Relaxed structures from a DFT study of Zr on Rh's site at the intrinsic stacking fault on (111) in Rh (Fm-3m)

They can include metastable forms and reference structures, such as a clean host or a free molecule. Learned potentials proposed many of the starting structures, and made any amorphous part.

A guest at one site (Rh131Zr), relaxed in r2SCAN:
132
Lattice="8.0634 -4.6554 0 0 9.3109 0 0 0 24.1441" pbc="T T T"
Rh 5.374 -3.103 2.185
Rh 1.344 -0.776 2.187
Rh 4.034 -0.777 2.19
Rh 6.719 -0.775 2.185
Rh 0 1.552 2.187
Rh 2.688 1.552 2.187
Rh 5.377 1.552 2.185
Rh 1.344 3.882 2.19
Rh 4.033 3.88 2.185
Rh 6.717 3.878 2.19
Rh 0 6.206 2.185
Rh 2.688 6.206 2.185
Rh 6.721 -3.88 4.375
Rh 2.687 -1.55 4.375
Rh 5.375 -1.551 4.379
Rh 1.344 0.776 4.386
Rh 4.03 0.775 4.375
Rh 6.72 0.776 4.38
Rh 0.001 3.102 4.375
Rh 2.687 3.102 4.375
Rh 5.376 3.104 4.379
Rh 1.344 5.43 4.379
Rh 4.032 5.431 4.38
Rh 0 7.761 4.375
Rh 6.7 -2.316 6.545
Rh 4.052 2.339 6.545
Rh 1.344 6.96 6.545
Rh 0.001 0 6.578
Rh 2.687 0 6.578
Rh 5.371 0.004 6.577
Rh 8.062 -0.006 6.577
Rh 1.344 2.327 6.578
Rh 6.726 2.33 6.577
Rh 2.689 4.649 6.577
Rh 5.38 4.66 6.577
Rh 4.026 6.985 6.577
Rh 5.374 -3.1 8.765
Rh 8.053 -3.098 8.759
Rh 4.024 -0.771 8.774
Rh 6.716 -0.776 8.765
Rh 2.698 1.558 8.759
Rh 5.377 1.555 8.765
Rh 1.344 3.871 8.774
Rh 4.035 3.879 8.765
Rh 6.727 3.884 8.774
Rh 0.002 6.205 8.765
Rh 2.686 6.205 8.765
Rh 1.344 8.523 8.759
Rh 5.377 -1.553 10.965
Rh 8.05 -1.525 10.964
Zr 1.344 0.776 11.012
Rh 4.062 0.774 10.964
Rh 6.72 0.776 10.965
Rh 2.701 3.131 10.964
Rh 5.374 3.103 10.965
Rh 8.047 3.078 10.964
Rh 1.344 5.433 10.965
Rh 4.032 5.431 10.965
Rh 6.689 5.43 10.964
Rh 2.704 7.734 10.964
Rh 8.022 -3.08 13.198
Rh 4.026 -0.773 13.179
Rh 6.718 -0.769 13.184
Rh 5.382 1.55 13.184
Rh 8.058 1.548 13.184
Rh 2.729 1.576 13.198
Rh 1.344 3.873 13.179
Rh 4.033 3.886 13.184
Rh 6.725 3.883 13.179
Rh 2.693 6.203 13.184
Rh 5.369 6.205 13.184
Rh 1.344 8.487 13.198
Rh 2.695 -1.55 15.382
Rh 5.379 -1.553 15.373
Rh 1.344 0.776 15.365
Rh 4.034 0.769 15.382
Rh 6.72 0.776 15.378
Rh 0.005 3.109 15.382
Rh 2.683 3.109 15.382
Rh 5.373 3.102 15.373
Rh 8.056 3.105 15.382
Rh 1.344 5.435 15.373
Rh 4.032 5.431 15.378
Rh 6.717 5.424 15.382
Rh 4.033 -2.328 17.566
Rh 6.719 -2.327 17.566
Rh 0.001 0.001 17.562
Rh 2.687 0.001 17.562
Rh 5.377 -0.001 17.566
Rh 1.344 2.326 17.562
Rh 4.033 2.328 17.566
Rh 6.718 2.327 17.566
Rh 0 4.657 17.566
Rh 2.687 4.657 17.566
Rh 5.374 4.654 17.566
Rh 1.344 6.982 17.566
Rh 5.375 -3.104 19.759
Rh 1.344 -0.775 19.758
Rh 4.031 -0.776 19.759
Rh 6.719 -0.776 19.759
Rh 0 1.552 19.758
Rh 2.687 1.552 19.758
Rh 5.376 1.552 19.759
Rh 1.344 3.879 19.759
Rh 4.032 3.88 19.759
Rh 6.72 3.88 19.759
Rh 0 6.207 19.759
Rh 2.688 6.207 19.759
Rh 1.344 0.776 21.948
Rh 6.72 0.776 21.949
Rh 4.032 5.431 21.949
Rh 6.719 -3.879 21.95
Rh 2.688 -1.552 21.95
Rh 5.375 -1.552 21.95
Rh 4.032 0.776 21.95
Rh 0 3.104 21.95
Rh 2.688 3.104 21.95
Rh 5.376 3.104 21.95
Rh 1.344 5.431 21.95
Rh 0 7.759 21.95
Rh 4.032 -2.327 24.141
Rh 6.72 -2.328 24.14
Rh 0.001 0.001 24.14
Rh 2.687 0.001 24.14
Rh 5.375 0 24.141
Rh 1.344 2.327 24.14
Rh 4.031 2.328 24.14
Rh 6.72 2.328 24.141
Rh 0 4.655 24.141
Rh 2.688 4.655 24.141
Rh 5.376 4.655 24.141
Rh 1.344 6.983 24.14

A guest at one site (Rh131Zr), relaxed in r2SCAN:
132
Lattice="8.0634 -4.6554 0 0 9.3109 0 0 0 24.1441" pbc="T T T"
Rh 5.376 -3.104 2.185
Rh 1.344 -0.775 2.18
Rh 4.032 -0.775 2.18
Rh 6.719 -0.776 2.185
Rh 0.001 1.551 2.18
Rh 2.688 1.552 2.188
Rh 5.375 1.551 2.18
Rh 1.345 3.879 2.18
Rh 4.031 3.879 2.18
Rh 6.72 3.88 2.185
Rh 0 6.207 2.185
Rh 2.688 6.207 2.185
Rh 8.047 -1.542 4.35
Rh 5.392 3.113 4.35
Rh 2.688 7.74 4.35
Rh 6.724 -3.875 4.381
Rh 5.37 -1.55 4.381
Rh 1.345 0.776 4.376
Rh 4.031 0.776 4.376
Rh 6.715 0.78 4.381
Rh 2.688 3.103 4.376
Rh 1.342 5.425 4.381
Rh 4.033 5.425 4.381
Rh 0.006 7.761 4.381
Rh 6.715 -2.324 6.576
Rh 0.007 0.004 6.585
Rh 2.688 -0.017 6.553
Rh 5.369 0.004 6.585
Rh 8.058 0.002 6.576
Rh 1.329 2.336 6.553
Rh 4.046 2.336 6.553
Rh 6.724 2.332 6.576
Rh 2.688 4.647 6.585
Rh 5.381 4.657 6.576
Rh 1.345 6.977 6.576
Rh 4.03 6.977 6.576
Rh 5.376 -3.104 8.774
Rh 8.043 -3.102 8.776
Rh 4.041 -0.794 8.776
Rh 6.72 -0.776 8.775
Zr 2.688 1.552 8.811
Rh 5.396 1.553 8.776
Rh 1.333 3.896 8.776
Rh 4.043 3.896 8.776
Rh 6.719 3.879 8.775
Rh 0 6.207 8.774
Rh 2.688 6.208 8.775
Rh 1.335 8.517 8.776
Rh 5.377 -1.558 10.971
Rh 2.688 -1.544 10.968
Rh 1.308 0.755 11.003
Rh 4.067 0.755 11.003
Rh 6.726 0.777 10.971
Rh 0.007 3.099 10.968
Rh 2.688 3.145 11.003
Rh 5.368 3.099 10.968
Rh 8.062 3.098 10.971
Rh 1.34 5.436 10.971
Rh 4.036 5.436 10.971
Rh 6.713 5.433 10.971
Rh 5.376 -3.104 13.185
Rh 8.056 -3.097 13.194
Rh 4.03 -0.786 13.194
Rh 6.717 -0.775 13.182
Rh 2.688 1.552 13.179
Rh 5.383 1.558 13.194
Rh 1.335 3.883 13.194
Rh 4.041 3.883 13.194
Rh 6.722 3.881 13.182
Rh 0 6.207 13.185
Rh 2.688 6.205 13.182
Rh 1.345 8.525 13.194
Rh 6.72 -3.879 15.372
Rh 5.374 -1.552 15.372
Rh 8.062 -1.551 15.38
Rh 1.345 0.777 15.371
Rh 4.031 0.777 15.371
Rh 6.719 0.777 15.372
Rh 2.688 3.102 15.371
Rh 5.377 3.105 15.38
Rh 1.343 5.43 15.372
Rh 4.032 5.43 15.372
Rh 0.001 7.759 15.372
Rh 2.688 7.757 15.38
Rh 4.032 -2.327 17.562
Rh 6.72 -2.328 17.562
Rh 0 0 17.56
Rh 2.688 0 17.562
Rh 5.375 0 17.56
Rh 1.344 2.328 17.562
Rh 4.032 2.328 17.562
Rh 6.719 2.327 17.562
Rh 0.001 4.656 17.562
Rh 2.688 4.655 17.56
Rh 5.375 4.656 17.562
Rh 1.343 6.984 17.562
Rh 5.376 -3.104 19.755
Rh 1.344 -0.776 19.756
Rh 4.031 -0.776 19.756
Rh 6.719 -0.776 19.756
Rh 0 1.552 19.756
Rh 2.688 1.552 19.754
Rh 5.376 1.552 19.756
Rh 1.344 3.879 19.756
Rh 4.032 3.879 19.756
Rh 6.72 3.88 19.756
Rh 0 6.207 19.755
Rh 2.688 6.207 19.756
Rh 6.72 -3.879 21.947
Rh 2.688 -1.551 21.947
Rh 5.375 -1.552 21.947
Rh 1.344 0.776 21.945
Rh 4.031 0.776 21.945
Rh 6.719 0.776 21.947
Rh 0 3.103 21.947
Rh 2.688 3.103 21.945
Rh 5.375 3.103 21.947
Rh 1.344 5.431 21.947
Rh 4.032 5.431 21.947
Rh 0 7.759 21.947
Rh 4.032 -2.328 24.136
Rh 6.719 -2.327 24.136
Rh 2.688 0.001 24.137
Rh 5.377 -0.001 24.139
Rh 1.344 2.327 24.137
Rh 4.031 2.327 24.137
Rh 6.72 2.328 24.136
Rh -0.001 4.656 24.136
Rh 2.688 4.657 24.139
Rh 5.376 4.656 24.136
Rh 8.062 4.655 24.139
Rh 1.344 6.982 24.136

A guest at one site (Rh131Zr), relaxed in r2SCAN:
132
Lattice="8.0634 -4.6554 0 0 9.3109 0 0 0 24.1441" pbc="T T T"
Rh 5.357 -3.093 2.154
Rh 1.343 -0.776 2.18
Rh 4.027 -0.771 2.186
Rh 6.717 -0.783 2.186
Rh 0 1.551 2.18
Rh 2.707 1.563 2.154
Rh 5.383 1.553 2.186
Rh 1.346 3.873 2.186
Rh 4.036 3.885 2.186
Rh 6.72 3.88 2.18
Rh 0 6.185 2.154
Rh 2.681 6.209 2.186
Rh 6.703 -3.87 4.352
Rh 5.371 -1.55 4.379
Rh 2.681 -1.548 4.387
Rh 1.36 0.785 4.352
Rh 4.035 0.779 4.379
Rh 6.721 0.771 4.379
Rh 0 3.096 4.387
Rh 2.693 3.105 4.379
Rh 5.382 3.107 4.387
Rh 1.343 5.426 4.379
Rh 4.028 5.435 4.379
Rh 0 7.74 4.352
Rh 4.031 -2.327 6.584
Rh 6.708 -2.308 6.585
Zr 0 0 6.578
Rh 2.71 0 6.585
Rh 5.376 0 6.584
Rh 1.356 2.347 6.585
Rh 4.033 2.328 6.584
Rh 6.709 2.308 6.585
Rh 0 4.655 6.584
Rh 2.688 4.655 6.584
Rh 5.353 4.656 6.585
Rh 1.355 6.963 6.585
Rh 5.381 -3.107 8.775
Rh 1.354 -0.782 8.811
Rh 4.035 -0.78 8.783
Rh 6.722 -0.771 8.783
Rh 2.682 1.549 8.775
Rh 0 1.564 8.811
Rh 5.37 1.551 8.783
Rh 1.342 3.884 8.783
Rh 4.029 3.875 8.783
Rh 6.709 3.874 8.811
Rh 0 6.214 8.775
Rh 2.693 6.207 8.783
Rh 6.718 -3.878 10.979
Rh 2.706 -1.562 11.008
Rh 5.381 -1.552 10.97
Rh 1.346 0.777 10.979
Rh 4.029 0.771 10.97
Rh 6.717 0.781 10.97
Rh 0 3.125 11.008
Rh 2.682 3.103 10.97
Rh 5.358 3.093 11.008
Rh 1.347 5.436 10.97
Rh 4.035 5.426 10.97
Rh 0 7.757 10.979
Rh 5.372 -3.102 13.185
Rh 1.345 -0.777 13.183
Rh 4.033 -0.775 13.187
Rh 6.718 -0.775 13.187
Rh 0 1.553 13.183
Rh 2.691 1.554 13.185
Rh 5.376 1.55 13.187
Rh 1.345 3.88 13.187
Rh 4.03 3.88 13.187
Rh 6.718 3.879 13.183
Rh 0 6.204 13.185
Rh 2.688 6.206 13.187
Rh 6.72 -3.88 15.368
Rh 2.689 -1.552 15.373
Rh 5.377 -1.552 15.371
Rh 1.343 0.776 15.368
Rh 4.031 0.775 15.371
Rh 6.719 0.777 15.371
Rh 0 3.105 15.373
Rh 2.687 3.104 15.371
Rh 5.375 3.103 15.373
Rh 1.344 5.432 15.371
Rh 4.032 5.43 15.371
Rh 0 7.76 15.368
Rh 4.031 -2.328 17.56
Rh 6.719 -2.329 17.559
Rh 0 0 17.556
Rh 2.687 0.001 17.559
Rh 5.376 0 17.557
Rh 1.344 2.327 17.559
Rh 4.032 2.328 17.56
Rh 6.72 2.328 17.559
Rh 0 4.655 17.56
Rh 2.688 4.655 17.557
Rh 5.376 4.656 17.559
Rh 1.343 6.983 17.559
Rh 5.376 -3.104 19.752
Rh 1.343 -0.776 19.751
Rh 4.032 -0.776 19.753
Rh 6.719 -0.776 19.753
Rh 0 1.551 19.751
Rh 2.688 1.552 19.752
Rh 5.376 1.552 19.753
Rh 1.344 3.879 19.753
Rh 4.032 3.88 19.753
Rh 6.72 3.88 19.751
Rh 0 6.208 19.752
Rh 2.688 6.207 19.753
Rh 6.72 -3.88 21.943
Rh 2.689 -1.552 21.946
Rh 5.375 -1.551 21.942
Rh 1.343 0.775 21.943
Rh 4.033 0.777 21.942
Rh 6.72 0.775 21.942
Rh 0 3.105 21.946
Rh 2.689 3.104 21.942
Rh 5.375 3.103 21.946
Rh 1.344 5.43 21.942
Rh 4.031 5.432 21.942
Rh 0 7.76 21.943
Rh 4.03 -2.327 24.135
Rh 6.72 -2.328 24.129
Rh 0 0 24.138
Rh 2.687 0 24.129
Rh 5.376 0 24.135
Rh 1.343 2.328 24.129
Rh 4.033 2.329 24.135
Rh 6.719 2.328 24.129
Rh 0 4.654 24.135
Rh 2.688 4.655 24.135
Rh 5.376 4.655 24.129
Rh 1.344 6.984 24.129

A guest at one site (Rh131Zr), relaxed in r2SCAN:
132
Lattice="8.0634 -4.6554 0 0 9.3109 0 0 0 24.1441" pbc="T T T"
Rh 0.007 0.004 -0.001
Rh 5.369 0.004 -0.001
Rh 2.688 4.648 -0.001
Rh 5.376 -3.104 2.192
Rh 8.041 -3.104 2.192
Rh 4.043 -0.795 2.192
Rh 6.72 -0.776 2.192
Zr 2.688 1.552 2.193
Rh 5.398 1.552 2.192
Rh 1.333 3.899 2.192
Rh 4.043 3.899 2.192
Rh 6.719 3.879 2.192
Rh 0 6.207 2.192
Rh 2.688 6.208 2.192
Rh 1.333 8.516 2.192
Rh 5.381 -1.553 4.395
Rh 2.688 -1.544 4.386
Rh 1.328 0.767 4.421
Rh 4.048 0.767 4.421
Rh 6.724 0.772 4.395
Rh 0.007 3.1 4.386
Rh 2.688 3.122 4.421
Rh 5.369 3.1 4.386
Rh 8.058 3.102 4.395
Rh 1.345 5.437 4.395
Rh 4.03 5.437 4.395
Rh 6.715 5.427 4.395
Rh 4.034 -2.321 6.59
Rh 6.725 -2.333 6.59
Rh 2.688 0 6.596
Rh 5.394 -0.011 6.624
Rh 1.344 2.328 6.596
Rh 4.032 2.328 6.596
Rh 6.714 2.322 6.59
Rh 8.045 4.645 6.624
Rh 0.007 4.654 6.59
Rh 2.688 4.677 6.624
Rh 5.368 4.654 6.59
Rh 1.342 6.99 6.59
Rh 5.376 -3.104 8.783
Rh 1.345 -0.776 8.789
Rh 4.031 -0.776 8.789
Rh 6.722 -0.777 8.784
Rh 0.001 1.553 8.789
Rh 2.688 1.552 8.78
Rh 5.375 1.553 8.789
Rh 1.343 3.879 8.789
Rh 4.032 3.879 8.789
Rh 6.717 3.878 8.784
Rh 0 6.207 8.783
Rh 2.688 6.21 8.784
Rh 6.719 -3.88 10.973
Rh 2.688 -1.552 10.968
Rh 5.376 -1.552 10.973
Rh 1.344 0.776 10.971
Rh 4.031 0.776 10.971
Rh 6.72 0.776 10.973
Rh -0.001 3.104 10.968
Rh 2.688 3.103 10.971
Rh 5.376 3.104 10.968
Rh 1.344 5.432 10.973
Rh 4.032 5.432 10.973
Rh 0 7.759 10.973
Rh 5.376 -3.104 13.175
Rh 1.344 -0.776 13.177
Rh 4.032 -0.776 13.177
Rh 6.719 -0.776 13.179
Rh 0 1.552 13.177
Rh 2.688 1.552 13.173
Rh 5.376 1.552 13.177
Rh 1.344 3.88 13.177
Rh 4.032 3.88 13.177
Rh 6.72 3.88 13.179
Rh 0 6.207 13.175
Rh 2.688 6.207 13.179
Rh 6.72 -3.88 15.364
Rh 2.688 -1.552 15.362
Rh 5.376 -1.552 15.364
Rh 1.345 0.776 15.36
Rh 4.031 0.776 15.36
Rh 6.72 0.776 15.364
Rh 0 3.104 15.362
Rh 2.688 3.103 15.36
Rh 5.376 3.104 15.362
Rh 1.344 5.431 15.364
Rh 4.032 5.431 15.364
Rh 0 7.759 15.364
Rh 6.719 -2.327 17.55
Rh 8.063 0 17.55
Rh 6.72 2.328 17.55
Rh 5.377 4.656 17.55
Rh 1.344 6.982 17.55
Rh 4.031 6.982 17.55
Rh 0 0 17.554
Rh 2.688 0 17.55
Rh 5.376 0 17.554
Rh 1.344 2.328 17.55
Rh 4.032 2.328 17.55
Rh 2.688 4.656 17.554
Rh 5.376 -3.104 19.746
Rh 1.344 -0.776 19.741
Rh 4.032 -0.776 19.741
Rh 6.718 -0.775 19.746
Rh 0 1.552 19.741
Rh 2.688 1.552 19.75
Rh 5.375 1.552 19.741
Rh 1.344 3.879 19.741
Rh 4.031 3.879 19.741
Rh 6.721 3.881 19.746
Rh 0 6.207 19.746
Rh 2.688 6.205 19.746
Rh 6.725 -3.875 21.942
Rh 5.369 -1.55 21.942
Rh 8.045 -1.541 21.909
Rh 1.345 0.776 21.937
Rh 4.031 0.776 21.937
Rh 6.714 0.781 21.942
Rh 2.688 3.103 21.937
Rh 5.394 3.114 21.909
Rh 1.342 5.424 21.942
Rh 4.033 5.424 21.942
Rh 2.688 7.738 21.909
Rh 0.007 7.761 21.942
Rh 6.716 -2.324 24.134
Rh 2.688 -0.018 24.109
Rh 8.059 0.001 24.134
Rh 1.328 2.337 24.109
Rh 4.047 2.337 24.109
Rh 6.723 2.331 24.134
Rh 5.38 4.657 24.134
Rh 1.345 6.978 24.134
Rh 4.03 6.978 24.134

A guest at one site (Rh131Zr), relaxed in r2SCAN:
132
Lattice="8.0634 -4.6554 0 0 9.3109 0 0 0 24.1441" pbc="T T T"
Rh 4.032 -2.328 -0.002
Rh 6.708 -2.308 -0.002
Zr 0 0 -0.002
Rh 2.71 0 -0.002
Rh 5.376 0 -0.002
Rh 1.355 2.347 -0.002
Rh 4.032 2.328 -0.002
Rh 6.708 2.308 -0.002
Rh 0 4.655 -0.002
Rh 2.688 4.655 -0.002
Rh 5.353 4.655 -0.002
Rh 1.355 6.964 -0.002
Rh 5.382 -3.107 2.191
Rh 1.359 -0.784 2.226
Rh 4.035 -0.78 2.2
Rh 6.721 -0.771 2.2
Rh 2.681 1.548 2.191
Rh 0 1.569 2.226
Rh 5.371 1.551 2.2
Rh 1.342 3.884 2.2
Rh 4.028 3.876 2.2
Rh 6.705 3.871 2.226
Rh 0 6.215 2.191
Rh 2.693 6.206 2.2
Rh 6.72 -3.88 4.399
Rh 2.708 -1.563 4.426
Rh 5.382 -1.554 4.393
Rh 1.344 0.776 4.399
Rh 4.027 0.771 4.393
Rh 6.718 0.783 4.393
Rh 0 3.127 4.426
Rh 2.681 3.102 4.393
Rh 5.356 3.092 4.426
Rh 1.346 5.438 4.393
Rh 4.037 5.426 4.393
Rh 0 7.759 4.399
Rh 4.033 -2.328 6.592
Rh 6.72 -2.328 6.597
Rh 0 0 6.588
Rh 2.687 0 6.597
Rh 5.376 0 6.591
Rh 1.344 2.327 6.597
Rh 4.031 2.327 6.592
Rh 6.72 2.328 6.597
Rh 0 4.657 6.592
Rh 2.688 4.655 6.591
Rh 5.376 4.655 6.597
Rh 1.344 6.984 6.597
Rh 5.374 -3.103 8.779
Rh 1.343 -0.776 8.782
Rh 4.033 -0.776 8.783
Rh 6.719 -0.775 8.783
Rh 0 1.551 8.782
Rh 2.69 1.553 8.779
Rh 5.375 1.551 8.783
Rh 1.344 3.881 8.783
Rh 4.031 3.879 8.783
Rh 6.72 3.88 8.782
Rh 0 6.205 8.779
Rh 2.689 6.207 8.783
Rh 6.72 -3.88 10.968
Rh 2.687 -1.551 10.968
Rh 5.376 -1.552 10.967
Rh 1.343 0.775 10.968
Rh 4.031 0.776 10.967
Rh 6.72 0.776 10.967
Rh 0 3.103 10.968
Rh 2.688 3.103 10.967
Rh 5.376 3.104 10.968
Rh 1.344 5.432 10.967
Rh 4.032 5.431 10.967
Rh 0 7.76 10.968
Rh 5.376 -3.104 13.173
Rh 1.343 -0.775 13.173
Rh 4.031 -0.776 13.174
Rh 6.72 -0.776 13.174
Rh 0 1.551 13.173
Rh 2.687 1.551 13.173
Rh 5.376 1.552 13.174
Rh 1.344 3.879 13.174
Rh 4.032 3.88 13.174
Rh 6.72 3.88 13.173
Rh 0 6.208 13.173
Rh 2.688 6.207 13.174
Rh 6.72 -3.88 15.358
Rh 2.69 -1.553 15.362
Rh 5.375 -1.551 15.358
Rh 1.343 0.776 15.358
Rh 4.033 0.776 15.358
Rh 6.719 0.775 15.358
Rh 0 3.106 15.362
Rh 2.689 3.104 15.358
Rh 5.374 3.103 15.362
Rh 1.344 5.43 15.358
Rh 4.031 5.432 15.358
Rh 0 7.76 15.358
Rh 4.031 -2.327 17.549
Rh 6.72 -2.328 17.544
Rh 2.687 0 17.544
Rh 5.376 0 17.549
Rh 1.344 2.327 17.544
Rh 4.033 2.328 17.549
Rh 6.72 2.328 17.544
Rh 0 4.654 17.549
Rh 2.688 4.655 17.549
Rh 5.376 4.655 17.544
Rh 1.344 6.984 17.544
Rh 0 0 17.553
Rh 5.356 -3.092 19.715
Rh 1.344 -0.776 19.742
Rh 4.027 -0.771 19.748
Rh 6.718 -0.783 19.748
Rh 0 1.552 19.742
Rh 2.708 1.563 19.715
Rh 5.382 1.554 19.748
Rh 1.346 3.873 19.748
Rh 4.037 3.885 19.748
Rh 6.72 3.88 19.742
Rh 0 6.184 19.715
Rh 2.681 6.209 19.748
Rh 6.705 -3.871 21.914
Rh 5.371 -1.551 21.941
Rh 2.681 -1.548 21.95
Rh 1.359 0.784 21.914
Rh 4.035 0.78 21.941
Rh 6.721 0.771 21.941
Rh 0 3.096 21.95
Rh 2.693 3.105 21.941
Rh 5.382 3.107 21.95
Rh 1.342 5.427 21.941
Rh 4.028 5.435 21.941
Rh 0 7.742 21.914
